Relaxed structures from a DFT study of an adlayer of Al(CH3) on Al-terminated θ-CuAl2(001)

They can include metastable forms and reference structures, such as a clean host or a free molecule. Learned potentials proposed many of the starting structures, and made any amorphous part.

A slab (Al70C6Cu24H18), relaxed in rev-vdW-DF2 with the first 48 atoms held:
118
Lattice="12.0884 0 0 0 12.0884 0 0 0 27.5" pbc="T T F"
Al 3.979 0.957 6
Al 10.023 0.957 6
Al 0.957 2.065 6
Al 7.001 2.065 6
Al 5.088 3.979 6
Al 11.132 3.979 6
Al 2.065 5.088 6
Al 8.11 5.088 6
Al 3.979 7.001 6
Al 10.023 7.001 6
Al 0.957 8.11 6
Al 7.001 8.11 6
Al 5.088 10.023 6
Al 11.132 10.023 6
Al 2.065 11.132 6
Al 8.11 11.132 6
Cu 0 0 7.218
Cu 6.044 0 7.218
Cu 3.022 3.022 7.218
Cu 9.066 3.022 7.218
Cu 0 6.044 7.218
Cu 6.044 6.044 7.218
Cu 3.022 9.066 7.218
Cu 9.066 9.066 7.218
Al 2.065 0.957 8.435
Al 8.11 0.957 8.435
Al 5.088 2.065 8.435
Al 11.132 2.065 8.435
Al 0.957 3.979 8.435
Al 7.001 3.979 8.435
Al 3.979 5.088 8.435
Al 10.023 5.088 8.435
Al 2.065 7.001 8.435
Al 8.11 7.001 8.435
Al 5.088 8.11 8.435
Al 11.132 8.11 8.435
Al 0.957 10.023 8.435
Al 7.001 10.023 8.435
Al 3.979 11.132 8.435
Al 10.023 11.132 8.435
Cu 0 0 9.653
Cu 6.044 0 9.653
Cu 3.022 3.022 9.653
Cu 9.066 3.022 9.653
Cu 0 6.044 9.653
Cu 6.044 6.044 9.653
Cu 3.022 9.066 9.653
Cu 9.066 9.066 9.653
Al 4.008 1.028 10.848
Al 10.047 0.989 10.816
Al 5.081 3.995 10.826
Al 11.139 3.967 10.821
Al 2.06 5.111 10.82
Al 8.115 5.069 10.827
Al 0.964 8.075 10.819
Al 7.029 8.058 10.812
Al 5.09 9.989 10.797
Al 11.117 10 10.762
Al 2.054 11.165 10.79
Al 8.123 11.165 10.786
Al 0.97 2.053 10.861
Al 7.012 2.068 10.882
Al 4.003 7.005 10.896
Al 10.019 7.013 10.859
Cu 2.998 3.137 12.082
Cu 9.134 3.08 12.081
Cu 6.119 5.958 12.095
Cu 12.049 5.968 12.075
Cu 9.052 9.08 12.147
Cu 12.08 12.071 12.144
Cu 6.016 0.007 12.171
Cu 2.984 9.057 12.171
Al 6.763 9.821 12.999
Al 9.762 11.299 13.043
Al 3.599 11.365 13.035
Al 0.49 9.806 13.057
Al 1.623 1.398 13.511
Al 7.966 1.411 13.462
Al 10.778 1.697 13.464
Al 4.607 4.6 13.538
Al 1.373 7.312 13.509
Al 7.761 7.333 13.456
Al 10.672 7.627 13.536
Al 4.973 7.689 13.468
Al 4.341 1.795 13.581
Al 1.579 4.547 13.564
Al 7.651 4.463 13.564
Al 10.673 4.517 13.588
Al 6.017 0.072 14.657
Al 3.016 9.023 14.667
Al 6.219 2.85 15.171
Al 0.224 2.986 15.216
Al 9.25 6.03 15.22
Al 3.219 6.247 15.162
H 5.903 10.11 16.263
H 2.588 11.024 16.274
C 2.664 9.933 16.394
C 6.133 11.18 16.375
H 1.718 9.558 16.813
H 7.158 11.274 16.767
C 6.139 3.05 17.14
C 3.143 6.046 17.131
H 3.471 9.714 17.109
H 5.44 11.617 17.109
C 0.069 3.002 17.188
C 9.134 6.015 17.193
H 6.132 4.115 17.418
H 3.219 4.984 17.412
H 11.109 3.13 17.496
H 2.201 6.443 17.538
H 0.442 2.061 17.619
H 5.23 2.584 17.552
H 7.011 2.578 17.62
H 0.655 3.83 17.613
H 8.738 5.053 17.552
H 10.129 6.163 17.639
H 3.975 6.583 17.613
H 8.472 6.815 17.558

A slab (Al70C6Cu24H18), relaxed in rev-vdW-DF2 with the first 48 atoms held:
118
Lattice="12.0884 0 0 0 12.0884 0 0 0 27.5" pbc="T T F"
Al 3.979 0.957 6
Al 10.023 0.957 6
Al 0.957 2.065 6
Al 7.001 2.065 6
Al 5.088 3.979 6
Al 11.132 3.979 6
Al 2.065 5.088 6
Al 8.11 5.088 6
Al 3.979 7.001 6
Al 10.023 7.001 6
Al 0.957 8.11 6
Al 7.001 8.11 6
Al 5.088 10.023 6
Al 11.132 10.023 6
Al 2.065 11.132 6
Al 8.11 11.132 6
Cu 0 0 7.218
Cu 6.044 0 7.218
Cu 3.022 3.022 7.218
Cu 9.066 3.022 7.218
Cu 0 6.044 7.218
Cu 6.044 6.044 7.218
Cu 3.022 9.066 7.218
Cu 9.066 9.066 7.218
Al 2.065 0.957 8.435
Al 8.11 0.957 8.435
Al 5.088 2.065 8.435
Al 11.132 2.065 8.435
Al 0.957 3.979 8.435
Al 7.001 3.979 8.435
Al 3.979 5.088 8.435
Al 10.023 5.088 8.435
Al 2.065 7.001 8.435
Al 8.11 7.001 8.435
Al 5.088 8.11 8.435
Al 11.132 8.11 8.435
Al 0.957 10.023 8.435
Al 7.001 10.023 8.435
Al 3.979 11.132 8.435
Al 10.023 11.132 8.435
Cu 0 0 9.653
Cu 6.044 0 9.653
Cu 3.022 3.022 9.653
Cu 9.066 3.022 9.653
Cu 0 6.044 9.653
Cu 6.044 6.044 9.653
Cu 3.022 9.066 9.653
Cu 9.066 9.066 9.653
Al 3.964 0.966 10.837
Al 10.033 0.971 10.79
Al 7.03 2.084 10.794
Al 5.08 3.976 10.793
Al 11.114 3.993 10.831
Al 2.061 5.06 10.85
Al 10.027 7.028 10.849
Al 0.974 8.095 10.831
Al 7.008 8.112 10.793
Al 5.058 10.004 10.794
Al 2.056 11.118 10.79
Al 8.124 11.123 10.837
Al 0.965 2.09 10.879
Al 8.131 5.073 10.879
Al 3.958 7.016 10.879
Al 11.123 9.999 10.879
Cu 0 0 12.037
Cu 6.044 6.044 12.025
Cu 9.113 3.018 12.149
Cu 0 6.044 12.06
Cu 2.975 9.071 12.149
Cu 6.044 0 12.202
Cu 3.038 3.042 12.199
Cu 9.05 9.047 12.199
Al 8.297 0.723 13.055
Al 5.479 2.302 13.051
Al 6.609 9.787 13.05
Al 3.791 11.365 13.055
Al 10.868 1.676 13.389
Al 4.472 4.88 13.404
Al 7.617 7.208 13.403
Al 1.22 10.413 13.39
Al 1.688 1.135 13.454
Al 7.376 4.317 13.517
Al 4.713 7.772 13.516
Al 10.4 10.954 13.454
Al 10.663 4.495 13.558
Al 1.459 4.797 13.583
Al 10.629 7.293 13.582
Al 1.424 7.594 13.557
Al 3.059 3.016 14.785
Al 9.029 9.074 14.784
Al 0.296 2.935 15.171
Al 8.937 5.756 15.2
Al 3.151 6.335 15.199
Al 11.792 9.153 15.171
C 3.916 2.514 16.502
C 8.165 9.579 16.496
H 3.966 1.418 16.591
H 4.934 2.925 16.572
H 7.153 9.153 16.571
H 8.097 10.675 16.574
C 12.044 2.976 17.123
C 0.045 9.104 17.123
C 9.041 5.862 17.172
C 3.046 6.236 17.172
H 11.008 2.673 17.339
H 3.32 2.904 17.342
H 8.767 9.208 17.341
H 1.072 9.434 17.343
H 0.105 3.989 17.527
H 2.151 5.683 17.495
H 9.919 6.441 17.494
H 12.014 8.082 17.515
H 9.125 4.851 17.601
H 3.932 5.735 17.59
H 8.141 6.337 17.59
H 2.991 7.25 17.598
H 0.629 2.29 17.659
H 11.44 9.763 17.667

A slab (Al70C6Cu24H18), relaxed in rev-vdW-DF2 with the first 48 atoms held:
118
Lattice="12.0884 0 0 0 12.0884 0 0 0 27.5" pbc="T T F"
Al 3.979 0.957 6
Al 10.023 0.957 6
Al 0.957 2.065 6
Al 7.001 2.065 6
Al 5.088 3.979 6
Al 11.132 3.979 6
Al 2.065 5.088 6
Al 8.11 5.088 6
Al 3.979 7.001 6
Al 10.023 7.001 6
Al 0.957 8.11 6
Al 7.001 8.11 6
Al 5.088 10.023 6
Al 11.132 10.023 6
Al 2.065 11.132 6
Al 8.11 11.132 6
Cu 0 0 7.218
Cu 6.044 0 7.218
Cu 3.022 3.022 7.218
Cu 9.066 3.022 7.218
Cu 0 6.044 7.218
Cu 6.044 6.044 7.218
Cu 3.022 9.066 7.218
Cu 9.066 9.066 7.218
Al 2.065 0.957 8.435
Al 8.11 0.957 8.435
Al 5.088 2.065 8.435
Al 11.132 2.065 8.435
Al 0.957 3.979 8.435
Al 7.001 3.979 8.435
Al 3.979 5.088 8.435
Al 10.023 5.088 8.435
Al 2.065 7.001 8.435
Al 8.11 7.001 8.435
Al 5.088 8.11 8.435
Al 11.132 8.11 8.435
Al 0.957 10.023 8.435
Al 7.001 10.023 8.435
Al 3.979 11.132 8.435
Al 10.023 11.132 8.435
Cu 0 0 9.653
Cu 6.044 0 9.653
Cu 3.022 3.022 9.653
Cu 9.066 3.022 9.653
Cu 0 6.044 9.653
Cu 6.044 6.044 9.653
Cu 3.022 9.066 9.653
Cu 9.066 9.066 9.653
Al 3.986 0.991 10.819
Al 10.051 1.008 10.812
Al 5.082 3.956 10.82
Al 11.137 3.997 10.827
Al 2.073 5.099 10.821
Al 8.103 5.072 10.825
Al 7.031 8.038 10.849
Al 0.981 8.077 10.816
Al 5.076 9.99 10.79
Al 11.145 9.99 10.787
Al 2.051 11.155 10.762
Al 8.112 11.166 10.796
Al 0.953 2.053 10.859
Al 7.025 2.062 10.896
Al 3.993 7.013 10.861
Al 10.034 6.998 10.881
Cu 2.982 3.097 12.075
Cu 9.14 3.108 12.095
Cu 6.021 5.931 12.082
Cu 0.068 5.986 12.08
Cu 3.013 9.084 12.143
Cu 12.074 12.074 12.147
Cu 6.006 0.01 12.171
Cu 9.038 9.059 12.172
Al 6.622 9.791 13.035
Al 0.696 9.854 13.043
Al 9.784 11.334 12.999
Al 3.512 11.347 13.057
Al 1.604 1.44 13.537
Al 7.995 1.379 13.468
Al 10.783 1.733 13.455
Al 4.393 1.753 13.511
Al 7.628 4.467 13.538
Al 1.713 7.367 13.464
Al 4.643 7.672 13.512
Al 10.988 7.654 13.462
Al 1.605 4.549 13.588
Al 4.603 4.516 13.561
Al 10.671 4.604 13.562
Al 7.359 7.272 13.586
Al 6.039 0.044 14.668
Al 9.04 8.993 14.658
Al 6.24 2.82 15.163
Al 0.178 3.04 15.219
Al 3.252 6.074 15.214
Al 9.242 6.215 15.172
H 5.658 10.125 16.282
H 8.89 11.043 16.259
C 9.163 9.983 16.369
C 5.692 11.219 16.395
H 10.201 9.93 16.735
H 4.725 11.562 16.795
C 6.166 3.027 17.131
C 9.17 6.009 17.141
H 8.505 9.523 17.122
H 6.478 11.473 17.122
C 0.044 3.07 17.192
C 3.118 6.035 17.186
H 6.09 4.091 17.403
H 9.152 4.942 17.414
H 11.278 2.471 17.54
H 2.976 5.002 17.54
H 2.268 6.638 17.539
H 5.299 2.501 17.559
H 7.076 2.621 17.601
H 11.998 4.101 17.551
H 4.035 6.431 17.647
H 8.27 6.484 17.561
H 10.051 6.467 17.617
H 0.958 2.663 17.652

A slab (Al70C6Cu24H18), relaxed in rev-vdW-DF2 with the first 48 atoms held:
118
Lattice="12.0884 0 0 0 12.0884 0 0 0 27.5" pbc="T T F"
Al 3.979 0.957 6
Al 10.023 0.957 6
Al 0.957 2.065 6
Al 7.001 2.065 6
Al 5.088 3.979 6
Al 11.132 3.979 6
Al 2.065 5.088 6
Al 8.11 5.088 6
Al 3.979 7.001 6
Al 10.023 7.001 6
Al 0.957 8.11 6
Al 7.001 8.11 6
Al 5.088 10.023 6
Al 11.132 10.023 6
Al 2.065 11.132 6
Al 8.11 11.132 6
Cu 0 0 7.218
Cu 6.044 0 7.218
Cu 3.022 3.022 7.218
Cu 9.066 3.022 7.218
Cu 0 6.044 7.218
Cu 6.044 6.044 7.218
Cu 3.022 9.066 7.218
Cu 9.066 9.066 7.218
Al 2.065 0.957 8.435
Al 8.11 0.957 8.435
Al 5.088 2.065 8.435
Al 11.132 2.065 8.435
Al 0.957 3.979 8.435
Al 7.001 3.979 8.435
Al 3.979 5.088 8.435
Al 10.023 5.088 8.435
Al 2.065 7.001 8.435
Al 8.11 7.001 8.435
Al 5.088 8.11 8.435
Al 11.132 8.11 8.435
Al 0.957 10.023 8.435
Al 7.001 10.023 8.435
Al 3.979 11.132 8.435
Al 10.023 11.132 8.435
Cu 0 0 9.653
Cu 6.044 0 9.653
Cu 3.022 3.022 9.653
Cu 9.066 3.022 9.653
Cu 0 6.044 9.653
Cu 6.044 6.044 9.653
Cu 3.022 9.066 9.653
Cu 9.066 9.066 9.653
Al 3.964 0.966 10.837
Al 10.033 0.971 10.79
Al 7.031 2.084 10.794
Al 5.081 3.976 10.793
Al 11.114 3.993 10.831
Al 2.061 5.06 10.85
Al 10.027 7.028 10.85
Al 0.975 8.095 10.831
Al 7.007 8.113 10.793
Al 5.057 10.004 10.795
Al 2.055 11.117 10.79
Al 8.124 11.123 10.837
Al 0.965 2.09 10.879
Al 8.131 5.073 10.879
Al 3.958 7.016 10.88
Al 11.123 9.998 10.879
Cu 0 0 12.037
Cu 6.044 6.044 12.025
Cu 9.114 3.018 12.149
Cu 0 6.044 12.06
Cu 2.974 9.07 12.15
Cu 6.044 0 12.201
Cu 3.038 3.042 12.199
Cu 9.05 9.046 12.199
Al 8.297 0.724 13.055
Al 5.479 2.302 13.051
Al 6.609 9.786 13.051
Al 3.792 11.365 13.055
Al 10.868 1.676 13.389
Al 4.471 4.881 13.402
Al 7.617 7.208 13.402
Al 1.22 10.413 13.39
Al 1.688 1.135 13.454
Al 7.375 4.317 13.517
Al 4.713 7.771 13.517
Al 10.399 10.954 13.452
Al 10.663 4.495 13.558
Al 1.458 4.796 13.582
Al 10.63 7.293 13.583
Al 1.424 7.594 13.559
Al 3.059 3.015 14.784
Al 9.028 9.074 14.784
Al 0.296 2.936 15.171
Al 8.937 5.756 15.2
Al 3.151 6.332 15.2
Al 11.791 9.155 15.171
C 3.924 2.511 16.496
C 8.161 9.584 16.492
H 8.04 10.677 16.541
H 3.997 1.415 16.572
H 4.934 2.941 16.572
H 7.172 9.112 16.59
C 12.043 2.981 17.123
C 0.035 9.122 17.125
C 9.041 5.862 17.172
C 3.046 6.224 17.172
H 11.01 2.669 17.34
H 3.321 2.878 17.341
H 1.093 9.336 17.34
H 8.789 9.266 17.339
H 0.092 3.999 17.522
H 2.155 5.662 17.492
H 9.946 6.4 17.494
H 9.076 4.85 17.604
H 3.935 5.729 17.589
H 8.165 6.382 17.587
H 2.982 7.235 17.604
H 11.885 8.134 17.55
H 11.512 9.876 17.643
H 0.635 2.306 17.663

A slab (Al72C8Cu24H24), relaxed in rev-vdW-DF2 with the first 48 atoms held:
128
Lattice="12.0884 0 0 0 12.0884 0 0 0 27.5" pbc="T T F"
Al 3.979 0.957 6
Al 10.023 0.957 6
Al 0.957 2.065 6
Al 7.001 2.065 6
Al 5.088 3.979 6
Al 11.132 3.979 6
Al 2.065 5.088 6
Al 8.11 5.088 6
Al 3.979 7.001 6
Al 10.023 7.001 6
Al 0.957 8.11 6
Al 7.001 8.11 6
Al 5.088 10.023 6
Al 11.132 10.023 6
Al 2.065 11.132 6
Al 8.11 11.132 6
Cu 0 0 7.218
Cu 6.044 0 7.218
Cu 3.022 3.022 7.218
Cu 9.066 3.022 7.218
Cu 0 6.044 7.218
Cu 6.044 6.044 7.218
Cu 3.022 9.066 7.218
Cu 9.066 9.066 7.218
Al 2.065 0.957 8.435
Al 8.11 0.957 8.435
Al 5.088 2.065 8.435
Al 11.132 2.065 8.435
Al 0.957 3.979 8.435
Al 7.001 3.979 8.435
Al 3.979 5.088 8.435
Al 10.023 5.088 8.435
Al 2.065 7.001 8.435
Al 8.11 7.001 8.435
Al 5.088 8.11 8.435
Al 11.132 8.11 8.435
Al 0.957 10.023 8.435
Al 7.001 10.023 8.435
Al 3.979 11.132 8.435
Al 10.023 11.132 8.435
Cu 0 0 9.653
Cu 6.044 0 9.653
Cu 3.022 3.022 9.653
Cu 9.066 3.022 9.653
Cu 0 6.044 9.653
Cu 6.044 6.044 9.653
Cu 3.022 9.066 9.653
Cu 9.066 9.066 9.653
Al 3.996 0.974 10.843
Al 10.04 0.974 10.843
Al 0.973 2.049 10.843
Al 7.018 2.049 10.843
Al 5.071 3.995 10.843
Al 11.115 3.996 10.843
Al 2.049 5.071 10.843
Al 8.093 5.071 10.843
Al 3.995 7.018 10.843
Al 10.04 7.018 10.843
Al 0.973 8.093 10.843
Al 7.018 8.093 10.843
Al 5.071 10.04 10.843
Al 11.115 10.04 10.843
Al 2.049 11.115 10.843
Al 8.093 11.115 10.843
Cu 0 0 12.126
Cu 6.044 0 12.127
Cu 3.022 3.022 12.127
Cu 9.066 3.022 12.127
Cu 0 6.044 12.127
Cu 6.044 6.044 12.126
Cu 3.022 9.067 12.127
Cu 9.066 9.066 12.127
Al 1.517 1.505 13.568
Al 4.533 1.511 13.568
Al 7.556 1.511 13.569
Al 10.583 1.517 13.568
Al 1.511 4.533 13.569
Al 4.528 4.539 13.568
Al 7.549 4.527 13.568
Al 10.577 4.533 13.569
Al 7.561 7.55 13.568
Al 1.511 7.556 13.568
Al 4.539 7.561 13.567
Al 10.577 7.556 13.569
Al 1.505 10.572 13.568
Al 4.533 10.578 13.568
Al 7.556 10.578 13.569
Al 10.572 10.584 13.568
Al 9.067 0.01 15.237
Al 0.009 3.021 15.237
Al 6.035 3.022 15.237
Al 9.066 6.036 15.237
Al 3.023 6.054 15.237
Al 6.053 9.067 15.237
Al 12.079 9.067 15.237
Al 3.022 12.08 15.237
C 9.068 0.043 17.213
C 0.043 3.017 17.213
C 6.001 3.023 17.213
C 9.064 6.003 17.213
C 3.024 6.092 17.212
C 6.088 9.065 17.212
C 12.046 9.067 17.213
C 3.024 12.048 17.213
H 2.131 0.462 17.614
H 3.914 0.469 17.614
H 9.049 1.08 17.582
H 6.489 2.122 17.616
H 11.633 2.119 17.611
H 1.081 3.024 17.58
H 4.963 3.045 17.58
H 6.525 3.905 17.613
H 11.618 3.902 17.618
H 9.081 4.966 17.581
H 2.143 5.571 17.617
H 3.926 5.604 17.613
H 8.163 6.494 17.612
H 9.946 6.525 17.616
H 3.006 7.131 17.577
H 0.439 8.163 17.615
H 5.577 8.175 17.613
H 7.126 9.059 17.579
H 11.008 9.097 17.58
H 0.487 9.945 17.613
H 5.587 9.958 17.616
H 3.028 11.01 17.582
H 8.188 11.606 17.616
H 9.971 11.643 17.613

A slab (Al72C8Cu24H24), relaxed in rev-vdW-DF2 with the first 48 atoms held:
128
Lattice="12.0884 0 0 0 12.0884 0 0 0 27.5" pbc="T T F"
Al 3.979 0.957 6
Al 10.023 0.957 6
Al 0.957 2.065 6
Al 7.001 2.065 6
Al 5.088 3.979 6
Al 11.132 3.979 6
Al 2.065 5.088 6
Al 8.11 5.088 6
Al 3.979 7.001 6
Al 10.023 7.001 6
Al 0.957 8.11 6
Al 7.001 8.11 6
Al 5.088 10.023 6
Al 11.132 10.023 6
Al 2.065 11.132 6
Al 8.11 11.132 6
Cu 0 0 7.218
Cu 6.044 0 7.218
Cu 3.022 3.022 7.218
Cu 9.066 3.022 7.218
Cu 0 6.044 7.218
Cu 6.044 6.044 7.218
Cu 3.022 9.066 7.218
Cu 9.066 9.066 7.218
Al 2.065 0.957 8.435
Al 8.11 0.957 8.435
Al 5.088 2.065 8.435
Al 11.132 2.065 8.435
Al 0.957 3.979 8.435
Al 7.001 3.979 8.435
Al 3.979 5.088 8.435
Al 10.023 5.088 8.435
Al 2.065 7.001 8.435
Al 8.11 7.001 8.435
Al 5.088 8.11 8.435
Al 11.132 8.11 8.435
Al 0.957 10.023 8.435
Al 7.001 10.023 8.435
Al 3.979 11.132 8.435
Al 10.023 11.132 8.435
Cu 0 0 9.653
Cu 6.044 0 9.653
Cu 3.022 3.022 9.653
Cu 9.066 3.022 9.653
Cu 0 6.044 9.653
Cu 6.044 6.044 9.653
Cu 3.022 9.066 9.653
Cu 9.066 9.066 9.653
Al 3.995 0.994 10.804
Al 10.039 0.994 10.804
Al 5.094 3.967 10.814
Al 11.139 3.966 10.814
Al 2.072 5.1 10.814
Al 8.116 5.1 10.814
Al 0.973 8.073 10.804
Al 7.017 8.073 10.804
Al 5.078 10.001 10.809
Al 11.122 10.001 10.809
Al 2.056 11.153 10.809
Al 8.1 11.153 10.809
Al 0.961 2.06 10.876
Al 7.005 2.06 10.876
Al 3.983 7.006 10.876
Al 10.027 7.006 10.876
Cu 3.038 3.129 12.069
Cu 9.082 3.129 12.068
Cu 0.015 5.937 12.068
Cu 6.059 5.938 12.069
Cu 3.005 9.071 12.155
Cu 9.049 9.071 12.155
Cu 6.027 12.084 12.155
Cu 12.071 12.084 12.155
Al 0.653 9.799 13.064
Al 6.698 9.799 13.064
Al 3.675 11.355 13.064
Al 9.72 11.355 13.064
Al 1.861 1.418 13.444
Al 7.906 1.418 13.444
Al 4.6 1.821 13.384
Al 10.645 1.822 13.384
Al 1.578 7.244 13.383
Al 7.622 7.245 13.384
Al 4.883 7.648 13.444
Al 10.928 7.647 13.444
Al 1.587 4.479 13.547
Al 7.631 4.479 13.547
Al 4.609 4.587 13.547
Al 10.653 4.587 13.547
Al 6.037 0.004 14.674
Al 12.08 0.004 14.674
Al 3.014 9.062 14.674
Al 9.059 9.062 14.674
Al 0.203 2.881 15.173
Al 6.249 2.88 15.173
Al 3.226 6.185 15.173
Al 9.27 6.185 15.173
C 2.815 9.666 16.55
C 8.861 9.666 16.55
C 5.838 11.486 16.549
H 5.791 10.391 16.62
H 11.835 10.394 16.623
H 2.767 10.761 16.622
H 8.815 10.761 16.622
C 11.882 11.489 16.55
H 1.893 9.242 16.975
H 7.939 9.243 16.976
H 4.916 11.909 16.975
H 10.96 11.913 16.976
C 0.067 3.057 17.14
C 6.118 3.055 17.141
C 3.089 6.009 17.14
C 9.133 6.011 17.14
H 3.668 9.31 17.145
H 9.714 9.309 17.145
H 0.647 11.846 17.145
H 6.691 11.842 17.145
H 0.053 4.121 17.424
H 6.1 4.119 17.425
H 3.082 4.945 17.424
H 9.127 4.947 17.426
H 5.203 2.581 17.526
H 11.235 2.588 17.521
H 2.166 6.472 17.521
H 8.21 6.474 17.521
H 0.924 2.582 17.64
H 6.981 2.584 17.636
H 3.944 6.489 17.64
H 9.988 6.492 17.64

A slab (Al72C8Cu24H24), relaxed in rev-vdW-DF2 with the first 48 atoms held:
128
Lattice="12.0884 0 0 0 12.0884 0 0 0 27.5" pbc="T T F"
Al 3.979 0.957 6
Al 10.023 0.957 6
Al 0.957 2.065 6
Al 7.001 2.065 6
Al 5.088 3.979 6
Al 11.132 3.979 6
Al 2.065 5.088 6
Al 8.11 5.088 6
Al 3.979 7.001 6
Al 10.023 7.001 6
Al 0.957 8.11 6
Al 7.001 8.11 6
Al 5.088 10.023 6
Al 11.132 10.023 6
Al 2.065 11.132 6
Al 8.11 11.132 6
Cu 0 0 7.218
Cu 6.044 0 7.218
Cu 3.022 3.022 7.218
Cu 9.066 3.022 7.218
Cu 0 6.044 7.218
Cu 6.044 6.044 7.218
Cu 3.022 9.066 7.218
Cu 9.066 9.066 7.218
Al 2.065 0.957 8.435
Al 8.11 0.957 8.435
Al 5.088 2.065 8.435
Al 11.132 2.065 8.435
Al 0.957 3.979 8.435
Al 7.001 3.979 8.435
Al 3.979 5.088 8.435
Al 10.023 5.088 8.435
Al 2.065 7.001 8.435
Al 8.11 7.001 8.435
Al 5.088 8.11 8.435
Al 11.132 8.11 8.435
Al 0.957 10.023 8.435
Al 7.001 10.023 8.435
Al 3.979 11.132 8.435
Al 10.023 11.132 8.435
Cu 0 0 9.653
Cu 6.044 0 9.653
Cu 3.022 3.022 9.653
Cu 9.066 3.022 9.653
Cu 0 6.044 9.653
Cu 6.044 6.044 9.653
Cu 3.022 9.066 9.653
Cu 9.066 9.066 9.653
Al 3.995 0.986 10.836
Al 10.03 0.962 10.839
Al 0.97 2.041 10.834
Al 7.022 2.061 10.836
Al 5.058 3.997 10.837
Al 11.121 3.99 10.84
Al 2.048 5.078 10.838
Al 8.094 5.056 10.836
Al 10.031 7.022 10.849
Al 0.983 8.107 10.836
Al 7.015 8.095 10.836
Al 5.073 10.034 10.84
Al 11.103 10.027 10.83
Al 8.092 11.107 10.842
Al 3.982 7.019 10.852
Al 2.066 11.112 10.867
Cu 6.063 0.037 12.102
Cu 3.008 3.025 12.126
Cu 9.073 3.019 12.115
Cu 6.065 6.015 12.101
Cu 12.063 6.065 12.124
Cu 9.043 9.063 12.139
Cu 12.059 12.065 12.125
Cu 3.051 9.064 12.183
Al 1.475 1.512 13.527
Al 1.468 4.532 13.53
Al 4.514 4.553 13.543
Al 7.533 10.597 13.549
Al 4.521 1.504 13.554
Al 7.576 1.508 13.57
Al 10.566 1.512 13.559
Al 7.576 4.538 13.57
Al 10.562 4.539 13.555
Al 4.63 7.475 13.563
Al 7.542 7.531 13.553
Al 1.366 7.577 13.596
Al 10.594 7.625 13.59
Al 1.359 10.528 13.569
Al 10.584 10.518 13.594
Al 4.597 10.686 13.554
Al 2.924 0.007 15.205
Al 6.034 3.034 15.204
Al 12.072 3.019 15.219
Al 2.954 6.038 15.209
Al 9.105 6.083 15.224
Al 3.03 9.072 15.215
Al 6.069 9.082 15.235
Al 9.086 12.054 15.225
C 2.981 0.459 17.131
C 3.054 5.579 17.133
C 9.001 0.028 17.199
H 2.922 1.554 17.234
C 12.017 2.98 17.193
C 6.092 3.076 17.179
H 3.086 4.482 17.229
C 9.055 5.968 17.197
C 2.735 9.067 17.181
C 6.28 9.093 17.201
H 1.647 9.077 17.362
H 7.014 2.6 17.547
H 6.074 4.114 17.543
H 8.787 4.95 17.518
H 7.352 9.136 17.451
H 7.957 12.059 17.544
H 3.917 0.122 17.605
H 9.439 0.963 17.579
H 0.043 1.95 17.562
H 5.234 2.544 17.618
H 11.053 3.372 17.555
H 0.731 3.593 17.629
H 3.964 5.984 17.602
H 10.036 6.219 17.627
H 8.31 6.663 17.613
H 9.555 11.274 17.642
H 2.136 0.018 17.68
H 2.181 5.95 17.69
H 3.157 8.172 17.657
H 5.855 8.186 17.657
H 3.175 9.95 17.663
H 5.787 9.967 17.653
